Relaxed surfaces of Pd4Pb (I4/m)

Miller indices refer to the conventional cell with roughly a = 6.3 Å, c = 4.1 Å. A slab's termination, or an adsorbate's site, needn't be the most stable one. Unless it was free, the lattice is the bulk crystal's, which may come from another functional.

A (121) slab (6 Pb and 24 Pd atoms), relaxed in r2SCAN:
30
Lattice="4.9169 0 0 -2.3434 7.1621 0 0 0 26.1026" pbc="T T F"
Pb 4.056 1.331 7.122
Pd 1.623 2.792 7.258
Pd -0.83 4.228 7.292
Pd 1.665 5.619 7.282
Pd -0.774 7.035 7.299
Pd 0.815 1.369 9.553
Pd 3.282 2.789 9.575
Pb 0.843 4.245 9.569
Pd -1.588 5.693 9.567
Pd 0.869 7.145 9.554
Pb 4.915 0.001 11.877
Pd 2.487 1.447 11.859
Pd 0.018 2.864 11.898
Pd 2.548 4.278 11.892
Pd 0.096 5.711 11.916
Pd 1.698 0.053 14.205
Pd 4.146 1.47 14.244
Pb 1.717 2.916 14.226
Pd -0.723 4.368 14.186
Pd 1.741 5.801 14.21
Pd 3.35 0.128 16.527
Pd 0.901 1.548 16.55
Pd 3.421 2.935 16.548
Pd 0.961 4.386 16.535
Pb -1.471 5.834 16.533
Pd 0.093 0.125 18.844
Pd 0.146 3.045 18.803
Pd 2.624 4.46 18.821
Pd 0.202 5.851 18.81
Pb 2.576 1.586 18.981

A (110) slab (8 Pb and 32 Pd atoms), relaxed in r2SCAN:
40
Lattice="4.9169 0 0 1.4855 7.464 0 0 0 32.2897" pbc="T T F"
Pb 4.919 0.02 7.334
Pd 3.954 6.382 8.209
Pd 0.734 2.577 8.257
Pd 1.503 5.186 8.949
Pd 3.201 1.529 8.967
Pd 3.985 4.112 9.766
Pd 0.875 0.395 9.945
Pd 1.566 3.008 10.779
Pd 4.802 6.707 10.773
Pb 4.041 1.873 11.643
Pb 2.351 5.59 11.642
Pd 1.632 0.746 12.637
Pd 4.806 4.475 12.587
Pd 2.355 3.352 13.468
Pd 5.574 7.073 13.47
Pd 4.887 2.249 14.346
Pd 3.18 5.982 14.356
Pd 2.441 1.124 15.237
Pd 5.631 4.847 15.22
Pb 3.199 3.735 16.146
Pb 1.488 7.461 16.144
Pd 0.76 2.608 17.053
Pd 3.973 6.349 17.069
Pd 3.231 1.483 17.944
Pd 1.506 5.214 17.933
Pd 0.846 0.38 18.822
Pd 4.03 4.123 18.82
Pd 1.569 2.986 19.653
Pd 4.798 6.721 19.703
Pb 4.077 1.859 20.647
Pb 2.336 5.606 20.647
Pd 1.636 0.724 21.51
Pd 4.802 4.489 21.517
Pd 2.326 3.337 22.345
Pd 5.619 7.084 22.524
Pd 4.918 2.203 23.322
Pd 3.183 6.01 23.34
Pd 2.467 1.155 24.033
Pd 5.65 4.814 24.081
Pb 3.199 3.712 24.956

A (231) slab (14 Pb and 56 Pd atoms), relaxed in r2SCAN:
70
Lattice="9.8338 0 0 -0.6277 10.3444 0 0 0 25.7021" pbc="T T F"
Pb 9.171 10.204 7.281
Pd 6.766 8.846 7.742
Pd 1.766 8.857 7.7
Pd 9.172 7.484 7.995
Pd 4.25 7.558 7.996
Pd 1.755 6.178 8.241
Pd 6.664 6.176 8.299
Pd 4.217 4.8 8.531
Pd 9.126 4.75 8.506
Pb 6.642 3.344 8.666
Pb 1.75 3.378 8.679
Pd 9.093 1.948 9.087
Pd 4.182 2.007 9.157
Pd 1.729 0.628 9.368
Pd 6.606 0.614 9.368
Pd 3.509 9.647 9.679
Pd 8.359 9.583 9.875
Pd 1.01 8.191 10.176
Pd 5.898 8.19 10.187
Pb 8.335 6.736 10.486
Pb 3.422 6.76 10.453
Pd 0.932 5.318 10.758
Pd 5.831 5.302 10.813
Pd 8.299 3.904 11.024
Pd 3.374 3.909 11.071
Pd 0.865 2.542 11.331
Pd 5.781 2.556 11.367
Pd 3.328 1.164 11.669
Pd 8.243 1.182 11.686
Pb 5.16 10.142 12.038
Pb 0.244 10.129 12.067
Pd 2.709 8.73 12.384
Pd 7.589 8.714 12.466
Pd 0.22 7.317 12.705
Pd 5.135 7.296 12.73
Pd 2.586 5.922 12.973
Pd 7.5 5.901 12.997
Pd 0.132 4.503 13.236
Pd 5.012 4.488 13.319
Pb 7.476 3.089 13.635
Pb 2.56 3.076 13.664
Pd 0.106 1.691 14.017
Pd 5.02 1.71 14.033
Pd 2.567 0.318 14.335
Pd 7.483 0.332 14.372
Pd 4.347 9.309 14.632
Pd 9.255 9.314 14.678
Pd 1.889 7.916 14.889
Pd 6.789 7.9 14.944
Pb 4.298 6.458 15.25
Pb 9.219 6.482 15.216
Pd 1.823 5.027 15.515
Pd 6.71 5.027 15.526
Pd 9.195 3.635 15.828
Pd 4.212 3.571 16.023
Pd 6.619 2.245 16.334
Pd 1.742 2.26 16.334
Pd 4.166 0.867 16.545
Pd 9.089 0.926 16.615
Pb 5.971 9.84 17.023
Pb 1.079 9.873 17.036
Pd 3.504 8.418 17.171
Pd 8.428 8.468 17.196
Pd 1.056 7.042 17.403
Pd 5.965 7.04 17.461
Pd 3.47 5.66 17.706
Pd 8.383 5.734 17.707
Pd 0.954 4.371 17.96
Pd 5.954 4.361 18.002
Pb 8.384 3.014 18.421

A (100) slab (5 Pb and 20 Pd atoms), relaxed in r2SCAN:
25
Lattice="4.1075 0 0 0 6.3179 0 0 0 29.5411" pbc="T T F"
Pd 0 3.743 7.403
Pd 2.054 1.948 7.991
Pb 0 0.045 8.242
Pd 2.054 4.498 9.071
Pd 0 2.535 9.793
Pd 2.054 0.616 10.386
Pd 0 5.122 10.942
Pb 2.054 3.18 11.618
Pd 0 1.231 12.252
Pd 2.054 5.707 12.836
Pd 0 3.773 13.514
Pd 2.054 1.91 14.174
Pb 0 0 14.771
Pd 2.054 4.408 15.367
Pd 0 2.544 16.027
Pd 2.054 0.611 16.705
Pd 0 5.087 17.29
Pb 2.054 3.138 17.923
Pd 0 1.196 18.599
Pd 2.054 5.702 19.155
Pd 0 3.783 19.748
Pd 2.054 1.819 20.471
Pb 0 6.273 21.299
Pd 2.054 4.37 21.55
Pd 0 2.575 22.138
